Relaxed structures: I4/m Nb5Te4(110) on P63/mmc Ru(10-10)

4 cells of Nb5Te4(110) on 9 of Ru(10-10), with [1-1-3] along [1-21-6]; the film is strained by +0.5% and −4.2% in the plane and +1.7% along its normal. The learned potential PET-MAD placed the film on the substrate, for up to three pairs of terminations. DFT then relaxed up to 6 Å on each side of the interface, with the rest of the substrate held and the rest of the film rigid, and the same atoms of each slab alone.

The strained slab of I4/m Nb5Te4(110) alone (40 Nb and 32 Te atoms), relaxed in r2SCAN+rVV10:
72
Lattice="2.6992 8.5338 0 -10.7966 4.2669 0 0 0 26.88" pbc="T T F"
Te -3.837 3.22 6.911
Te -7.886 9.62 6.91
Te -0.512 4.521 7.279
Te -4.56 10.921 7.279
Nb -5.947 4.779 7.96
Nb -3.016 5.704 7.952
Nb 0.801 6.912 7.96
Nb -7.064 12.104 7.952
Te -8.496 6.158 8.125
Te -1.748 8.291 8.125
Te -1.149 1.028 8.228
Te -5.197 7.429 8.228
Nb -5.138 2.325 9.316
Nb -2.246 3.368 9.323
Nb -9.187 8.725 9.316
Nb -6.295 9.769 9.323
Nb -7.749 3.898 9.946
Nb -1.001 6.032 9.946
Nb -4.416 4.989 10.121
Nb -8.465 11.39 10.121
Nb -10.099 5.505 10.408
Nb -6.843 6.602 10.402
Nb -3.351 7.638 10.407
Nb -0.095 8.735 10.402
Te -0.239 3.67 11.419
Te -4.288 10.07 11.419
Te -3.605 2.554 11.666
Te -7.654 8.955 11.666
Nb -5.934 3.981 12.307
Nb -2.56 5.048 12.307
Nb 0.814 6.115 12.307
Nb -6.609 11.449 12.307
Te -8.294 5.513 12.533
Te -4.92 6.579 12.533
Te -1.546 7.646 12.533
Te 1.828 8.713 12.533
Te -5.552 2.859 14.807
Te -2.178 3.925 14.807
Te 1.196 4.992 14.807
Te -6.226 10.326 14.807
Nb -7.91 4.389 15.033
Nb -4.536 5.456 15.033
Nb -1.162 6.522 15.033
Nb 2.212 7.589 15.033
Te -10.253 5.859 15.603
Te -6.879 6.926 15.603
Te -3.505 7.993 15.603
Te -0.131 9.059 15.603
Nb -3.681 2.839 16.98
Nb -0.307 3.906 16.98
Nb -7.73 9.239 16.98
Nb -4.356 10.306 16.98
Nb -6.107 4.562 17.235
Nb -2.733 5.628 17.235
Nb 0.641 6.695 17.235
Nb -6.781 12.029 17.235
Nb -1.087 0.862 17.792
Nb -8.51 6.195 17.792
Nb -5.136 7.262 17.792
Nb -1.762 8.329 17.792
Nb -7.626 3.499 19.225
Nb -4.252 4.566 19.225
Nb -0.878 5.633 19.225
Nb -8.301 10.966 19.225
Te -1.904 3.071 19.259
Te -9.327 8.405 19.259
Te -5.953 9.471 19.259
Te -2.579 10.538 19.259
Te -9.953 4.931 19.93
Te -6.579 5.998 19.93
Te -3.205 7.064 19.93
Te 0.169 8.131 19.93
